Relaxed point defects in Cd9Te7Se2 (F-43m)

Each is one defect in a periodic cell, named by the atoms that it adds and removes. Nearby atoms may have rearranged, and its site needn't be the most stable one. Unless it was free, the lattice is the bulk crystal's, which may come from another functional.

One interstitial Ag atom (AgCd27Se6Te21, net moment 0.3 μB), relaxed in r2SCAN+rVV10 with the lattice free:
55
Lattice="9.6722 0 -9.6722 -9.6722 -9.6722 0 0 9.6722 -9.6722" pbc="T T T"
Cd 3.324 3.322 -19.255
Cd 6.443 6.441 -19.255
Te 1.658 1.656 -17.785
Te 8.108 8.106 -17.785
Se 4.883 4.881 -17.714
Cd 3.324 0.186 -16.12
Cd 0.189 3.322 -16.12
Cd 9.578 6.441 -16.12
Cd 6.443 9.576 -16.12
Cd 6.348 3.416 -16.025
Cd 3.419 6.346 -16.025
Te 1.677 -1.585 -14.608
Te -1.583 1.675 -14.608
Se 4.883 1.727 -14.56
Se 1.73 4.881 -14.56
Se 8.037 4.881 -14.56
Se 4.883 8.035 -14.56
Cd 0.047 0.045 -13.063
Cd 3.419 3.416 -13.095
Cd 6.348 6.346 -13.095
Cd 6.443 0.186 -13.001
Cd 9.578 3.322 -13.001
Cd 0.189 6.441 -13.001
Cd 3.324 9.576 -13.001
Te 1.677 -4.839 -11.354
Te -1.649 -1.652 -11.421
Te 4.932 -1.585 -11.354
Te -4.837 1.675 -11.354
Te 1.744 1.742 -11.421
Te -1.583 4.929 -11.354
Se 4.883 4.881 -11.406
Te 8.108 1.656 -11.335
Te 1.658 8.106 -11.335
Cd 6.443 3.322 -9.865
Cd 3.324 6.441 -9.865
Cd 0.047 -3.294 -9.724
Cd -3.292 0.045 -9.724
Cd 0.047 0.045 -9.724
Cd 3.387 0.045 -9.724
Cd 0.047 3.384 -9.724
Te -1.583 -4.839 -8.094
Te -4.837 -1.585 -8.094
Te 4.932 1.675 -8.094
Te 1.677 4.929 -8.094
Te 1.744 -1.652 -8.027
Te -1.649 1.742 -8.027
Cd -6.409 -6.411 -6.508
Cd -3.169 -3.171 -6.508
Cd 0.047 0.045 -6.385
Te -4.789 -4.791 -4.888
Te -1.583 -1.585 -4.84
Te 1.677 1.675 -4.84
Cd -3.169 -6.411 -3.268
Cd -6.409 -3.171 -3.268
Ag -9.625 -9.627 -0.052
